Relaxed point defects in Ag2Al2TeSe3 (C2)

Each is one defect in a periodic cell, named by the atoms that it adds and removes. Nearby atoms may have rearranged, and its site needn't be the most stable one. Unless it was free, the lattice is the bulk crystal's, which may come from another functional.

Al in place of one Te atom (Ag12Al13Se18Te5, charge -2, atomic moments summing to 0.4 μB), relaxed in r2SCAN+rVV10:
48
Lattice="3.4372 -9.0194 5.4303 3.4372 9.0194 5.4303 -5.6992 0 10.8705" pbc="T T T"
Se 1.185 -4.36 3.708
Se 1.111 1.716 4.055
Ag -0.79 0.025 4.761
Te 3.313 -1.346 5.42
Te 3.353 4.788 5.433
Al 3.146 -7.499 5.51
Ag 1.301 -3.199 6.084
Ag 1.416 3.034 6.367
Se -0.504 -1.366 7.046
Al 3.848 -6.087 7.472
Al 3.937 0.141 7.482
Al 3.946 6.249 7.518
Se 1.967 -4.651 8.197
Se 1.936 7.42 8.229
Se 2.094 1.446 8.338
Al -0.017 -5.83 8.836
Al 0.092 0.185 8.796
Al 0.036 6.123 8.888
Se 4.588 -1.387 9.223
Se -1.726 1.691 9.296
Se -1.737 -4.267 9.418
Ag 2.615 -2.93 10.101
Ag 4.145 2.129 10.146
Te 0.867 4.623 10.846
Te 0.569 -7.284 10.913
Te 0.552 -1.27 10.928
Ag -1.344 3.138 11.563
Ag -1.67 -2.742 11.734
Ag 4.691 0.089 11.848
Se -3.641 -1.089 12.284
Se 2.886 -4.297 12.443
Se 2.601 1.735 12.561
Al 1.089 -5.78 12.984
Al 1.119 6.129 12.958
Al 0.995 0.1 13.12
Se -0.924 -4.596 13.487
Se -0.982 1.363 13.566
Se -0.82 7.343 13.64
Al -2.828 6.096 14.103
Al -2.726 -6.162 14.192
Al -2.943 0.139 14.22
Ag -0.849 -8.142 14.661
Se 1.637 -1.435 14.869
Ag -0.321 3.137 15.394
Ag -0.35 -3.125 15.604
Ag 1.963 0.02 17.158
Se -0.059 1.651 17.619
Se -0.001 -4.503 17.854

Al in place of one Ag atom (Ag11Al13Se18Te6, charge +2), loosely relaxed in r2SCAN+rVV10:
48
Lattice="3.4372 -9.0194 5.4303 3.4372 9.0194 5.4303 -5.6992 0 10.8705" pbc="T T T"
Se 1.144 -4.439 3.876
Se 0.973 1.451 3.947
Al -0.877 0.035 4.741
Te 3.406 4.765 5.486
Ag 1.405 -3.042 6.103
Ag 1.41 2.983 6.108
Se -0.533 -1.279 6.813
Al 3.872 -5.89 7.543
Al 4.01 0.137 7.551
Al 4.02 6.145 7.6
Se 2.068 1.43 8.117
Se 1.986 -4.581 8.165
Se 2.055 7.516 8.328
Al 0.042 -5.871 8.638
Al 0.131 0.205 8.724
Al 0.004 6.172 8.798
Se -1.714 -4.368 9.24
Se 4.574 -1.372 9.331
Se -1.717 1.601 9.27
Ag 2.621 -2.961 10.165
Ag -3.639 -0.025 10.162
Ag 2.638 2.983 10.166
Te 0.633 -7.331 10.811
Te 0.534 -1.288 10.81
Te 0.564 4.678 10.835
Ag -1.464 -3.047 11.553
Ag 4.858 -0.012 11.6
Ag -1.492 2.965 11.555
Se 2.963 -4.35 12.411
Se -3.363 -1.392 12.442
Se 2.875 1.564 12.399
Al 1.06 6.141 12.899
Al 1.192 -5.846 12.999
Al 1.018 0.138 12.951
Se -0.797 -4.643 13.532
Se -0.895 1.434 13.623
Se -0.829 7.419 13.576
Al -2.734 -5.907 14.177
Al -2.736 0.043 14.242
Al -2.78 6.154 14.211
Se 1.633 -1.391 14.717
Ag -0.206 -3.138 15.625
Ag -0.237 3.066 15.619
Te -2.238 -7.329 16.31
Te -2.209 -1.354 16.349
Ag 1.998 -0.044 16.978
Se 0.108 1.611 17.834
Se 0.035 -4.471 17.956

Al in place of one Ag atom (Ag11Al13Se18Te6, charge +1, atomic moments summing to 0.5 μB), relaxed in r2SCAN+rVV10:
48
Lattice="3.4372 -9.0194 5.4303 3.4372 9.0194 5.4303 -5.6992 0 10.8705" pbc="T T T"
Se 1.126 -4.426 3.849
Se 1.064 1.664 3.764
Al -0.532 -0.061 4.824
Te 3.425 -1.296 5.417
Te 3.379 4.764 5.469
Ag 1.339 -2.971 6.08
Ag 1.392 2.939 6.083
Se -0.634 -1.427 7.037
Al 3.923 -5.76 7.446
Al 3.96 0.121 7.542
Al 3.966 6.167 7.582
Se 1.976 -4.549 8.121
Se 2.009 1.397 8.12
Se 2.034 7.505 8.308
Al 0.101 -5.914 8.694
Al 0.08 0.142 8.77
Al 0.031 6.167 8.802
Se -1.745 -4.521 9.341
Se 4.527 -1.378 9.33
Se -1.734 1.601 9.297
Ag 2.616 2.986 10.142
Ag 2.601 -3.009 10.181
Ag -3.668 -0.009 10.184
Te 0.783 -7.402 10.796
Te 0.553 -1.294 10.871
Te 0.581 4.7 10.874
Ag -1.479 -3.033 11.531
Ag 4.881 -0.016 11.604
Ag -1.482 2.996 11.554
Se 2.955 -4.382 12.44
Se -3.379 -1.391 12.441
Se 2.906 1.582 12.396
Al 1.175 -5.895 12.971
Al 1.066 0.153 12.973
Al 1.031 6.043 13.056
Se -0.809 -4.662 13.501
Se -0.865 1.442 13.591
Se -0.843 7.407 13.614
Al -2.761 -5.9 14.145
Al -2.775 0.14 14.181
Al -2.808 6.177 14.202
Se 1.668 -1.374 14.733
Ag -0.26 -3.043 15.52
Ag -0.317 2.98 15.68
Te -2.26 -7.286 16.281
Ag 2.099 -0.029 16.987
Se 0.065 -4.332 17.837
Se 0.109 1.548 17.853

One interstitial Ag atom (Ag31Al30Se45Te15, charge +1), relaxed in r2SCAN+rVV10:
121
Lattice="-0.5876 -9.0194 -10.8655 -0.5876 9.0194 -10.8655 15.4231 0 -5.4452" pbc="T T T"
Se 12.819 -1.589 -24.455
Se 9.065 -1.397 -23.311
Ag 13.42 -0.019 -22.423
Te 5.106 -1.29 -21.757
Te 11.399 1.727 -21.741
Ag 9.377 -0.017 -21.057
Se 13.732 -1.398 -20.169
Se 7.438 1.611 -20.182
Se 13.718 4.616 -20.164
Se 1.157 -1.427 -20.142
Al 11.914 -2.864 -19.629
Al 5.665 0.109 -19.642
Al 11.904 3.144 -19.623
Se 9.977 -1.589 -19.027
Se 3.687 1.348 -19.02
Se 9.962 4.424 -19.025
Al 14.314 -5.864 -18.425
Al 8.054 -2.878 -18.433
Al 1.709 0.108 -18.397
Al 14.314 0.143 -18.428
Al 8.039 3.135 -18.435
Al 14.313 6.152 -18.419
Se 12.512 -4.392 -17.876
Se 6.218 -1.427 -17.899
Se -0.065 1.608 -17.857
Se 12.502 1.609 -17.879
Se 6.204 4.632 -17.884
Ag 10.589 -6.011 -16.987
Ag 4.289 -3.032 -16.988
Ag 10.575 -0.014 -16.997
Ag 10.581 6.003 -16.997
Ag 4.142 2.783 -16.73
Te 8.552 -4.285 -16.309
Te 2.273 -1.289 -16.283
Te 8.547 1.736 -16.312
Te 14.829 4.734 -16.308
Te 2.217 4.769 -16.302
Ag 6.581 -0.071 -15.665
Ag 6.529 -6.012 -15.622
Ag 0.227 -3.018 -15.611
Ag 12.807 -3.015 -15.617
Ag 0.209 2.99 -15.599
Ag 12.795 3.007 -15.63
Ag 6.533 5.998 -15.609
Se 10.882 -7.41 -14.739
Se 4.592 -4.416 -14.729
Se 10.877 -1.394 -14.74
Se 10.873 4.626 -14.738
Se 4.664 1.497 -14.599
Al 9.071 -8.878 -14.189
Al 2.754 -5.861 -14.23
Al 9.07 -2.868 -14.198
Al 2.75 0.118 -14.15
Al 9.07 3.154 -14.192
Al 2.793 6.166 -14.156
Se 7.126 -7.6 -13.598
Se 0.834 -4.598 -13.583
Se 13.423 -4.595 -13.59
Se 7.125 -1.603 -13.583
Se 0.835 1.42 -13.577
Se 13.395 1.436 -13.599
Se 7.125 4.419 -13.591
Al 5.212 -8.903 -13.022
Al 11.481 -5.875 -12.994
Al 5.168 -2.852 -13.016
Al 11.47 0.146 -12.997
Al 11.47 6.155 -12.986
Al 5.206 3.157 -12.942
Se 3.301 -7.52 -12.574
Se 9.668 -4.403 -12.454
Se 9.659 1.615 -12.453
Se 3.359 -1.417 -12.415
Se 3.369 4.603 -12.442
Ag 7.754 -6.029 -11.578
Ag 1.424 -3.02 -11.562
Ag 14.002 -3.02 -11.553
Ag 7.73 0.009 -11.584
Ag 1.429 3.007 -11.553
Ag 14.02 2.993 -11.56
Ag 7.736 5.995 -11.563
Ag 1.384 8.956 -11.509
Te -0.585 -7.282 -10.86
Te 5.744 -4.25 -10.87
Te -0.588 -1.277 -10.864
Te 11.985 -1.267 -10.875
Te 11.986 4.732 -10.875
Te 5.711 1.729 -10.843
Ag 3.812 -6.233 -10.44
Ag 9.974 -3.023 -10.198
Ag 3.658 0.022 -10.191
Ag 9.955 2.993 -10.191
Ag 3.678 5.99 -10.183
Se 1.757 -4.389 -9.289
Se 8.075 -1.351 -9.315
Se 1.73 1.619 -9.306
Se 14.311 1.618 -9.297
Se 8.031 4.613 -9.308
Al 6.271 -2.776 -8.759
Al 12.5 0.147 -8.755
Al -0.098 0.173 -8.764
Al -0.078 -5.885 -8.738
Al 6.221 3.156 -8.738
Al -0.092 6.143 -8.74
Ag 4.276 -4.815 -8.153
Se 4.274 -1.554 -8.154
Se 10.575 1.436 -8.151
Se 4.274 4.42 -8.152
Al 2.328 3.157 -7.567
Al 2.278 -2.777 -7.549
Al 8.647 0.169 -7.54
Se 13.095 -1.393 -7.012
Se 0.477 -1.347 -6.99
Se 6.818 1.616 -7
Se 0.519 4.615 -6.999
Ag 4.886 0.023 -6.118
Te 2.833 1.729 -5.461
Te 9.136 -1.28 -5.439
Ag 13.395 -0.013 -4.754
Ag 0.814 0.008 -4.714
Se 5.188 -1.415 -3.893
Se 1.425 -1.605 -2.72

One Ag vacancy (Ag29Al30Se45Te15, charge -1), relaxed in r2SCAN+rVV10:
119
Lattice="-0.5876 -9.0194 -10.8655 -0.5876 9.0194 -10.8655 15.4231 0 -5.4452" pbc="T T T"
Se 12.88 -1.512 -24.248
Se 9.085 -1.4 -23.284
Ag 0.842 -0.003 -22.41
Te 11.693 1.614 -21.795
Te 5.112 -1.283 -21.743
Ag 9.539 0.093 -21.077
Se 13.623 -1.298 -20.272
Se 1.156 -1.408 -20.16
Se 7.478 1.577 -20.163
Se 13.744 4.591 -20.154
Al 11.915 3.089 -19.682
Al 11.947 -2.841 -19.623
Al 5.629 0.142 -19.626
Se 9.969 -1.592 -19.04
Se 3.683 1.407 -19.023
Se 9.992 4.39 -19.037
Al 14.285 0.109 -18.473
Al 14.323 -5.871 -18.413
Al 8.048 -2.857 -18.417
Al 1.695 0.172 -18.425
Al 8.052 3.134 -18.428
Al 14.311 6.136 -18.416
Se 12.506 -4.402 -17.878
Se 6.223 -1.398 -17.877
Se -0.203 1.5 -17.906
Se 12.512 1.616 -17.867
Se 6.23 4.6 -17.881
Ag 10.592 -6.036 -16.967
Ag 4.277 -2.998 -16.993
Ag 10.585 -0.024 -17.004
Ag 4.283 2.992 -16.996
Ag 10.587 5.987 -17.007
Te 14.815 -7.294 -16.3
Te 8.559 -4.286 -16.299
Te 2.243 -1.276 -16.315
Te 8.558 1.729 -16.293
Te 2.232 4.709 -16.302
Ag 0.194 2.905 -15.716
Ag 6.524 -6.014 -15.61
Ag 12.818 -3.018 -15.614
Ag 0.127 -2.928 -15.588
Ag 6.521 -0.015 -15.61
Ag 12.808 3 -15.617
Ag 6.522 5.992 -15.618
Ag 12.852 8.927 -15.496
Se 10.899 -7.414 -14.715
Se 4.586 -4.398 -14.733
Se 10.878 -1.399 -14.721
Se 4.583 1.601 -14.73
Se 10.892 4.636 -14.716
Al 9.093 -8.885 -14.166
Al 2.764 -5.861 -14.189
Al 9.088 -2.893 -14.165
Al 2.75 0.138 -14.198
Al 9.084 3.159 -14.184
Al 2.762 6.141 -14.194
Se 7.131 -7.617 -13.593
Se 0.822 -4.586 -13.611
Se 13.422 -4.599 -13.598
Se 7.14 -1.611 -13.583
Se 0.815 1.41 -13.594
Se 13.415 1.413 -13.58
Se 7.126 4.411 -13.583
Al 5.184 -8.88 -12.995
Al 5.186 -2.865 -12.985
Al 11.48 0.137 -12.975
Al 5.181 3.141 -12.99
Al 11.536 6.19 -12.976
Al 11.53 -5.924 -12.917
Se 3.368 -7.409 -12.452
Se 9.689 -4.44 -12.425
Se 3.372 -1.396 -12.446
Se 9.663 1.608 -12.438
Se 3.366 4.607 -12.445
Ag 1.435 -3.024 -11.567
Ag 7.732 -0.014 -11.556
Ag 1.416 2.989 -11.569
Ag 14.024 3.018 -11.56
Ag 7.745 6.005 -11.56
Ag 7.748 -6.048 -11.548
Ag 14.028 -3.04 -11.546
Te 5.71 -4.296 -10.874
Te -0.59 -1.276 -10.881
Te 11.996 -1.285 -10.856
Te 5.697 1.724 -10.868
Te 11.976 4.733 -10.859
Te -0.586 4.753 -10.834
Ag 3.669 -6.027 -10.182
Ag 9.962 -3.028 -10.18
Ag 3.663 -0.014 -10.177
Ag 9.959 2.998 -10.169
Ag 3.661 6.003 -10.185
Se 1.741 -4.406 -9.3
Se 8.032 -1.4 -9.29
Se 1.737 1.614 -9.294
Se 14.314 1.61 -9.299
Se 8.021 4.617 -9.289
Al 6.22 -2.876 -8.755
Al -0.076 0.137 -8.759
Al 6.212 3.148 -8.75
Al -0.055 -5.898 -8.715
Al 12.511 0.135 -8.735
Al -0.129 6.209 -8.714
Se 4.28 -1.606 -8.152
Se 4.274 4.418 -8.153
Se 10.564 1.407 -8.142
Al 2.335 -2.878 -7.553
Al 2.319 3.164 -7.552
Al 8.629 0.133 -7.538
Se 0.526 -1.398 -7.009
Se 13.112 -1.386 -6.977
Se 6.812 1.607 -7.005
Se 0.529 4.641 -6.995
Ag 4.875 -0.01 -6.127
Te 9.146 -1.288 -5.424
Te 2.849 1.732 -5.441
Ag 0.824 -0.015 -4.739
Se 5.17 -1.408 -3.871
Se 1.42 -1.603 -2.708
